Relaxed crystal structures

Ge3SiTe4 (R3m), relaxed in r2SCAN+rVV10:
{"group": "R3m", "cell": {"a": 8.295, "c": 10.753}, "sites": [["Si", "3a", 0, 0, 0.045], ["Ge", "9b", 0.4993, 0.5007, 0.04], ["Te", "3a", 0, 0, 0.5096], ["Te", "9b", 0.5027, 0.4973, 0.5083]]}
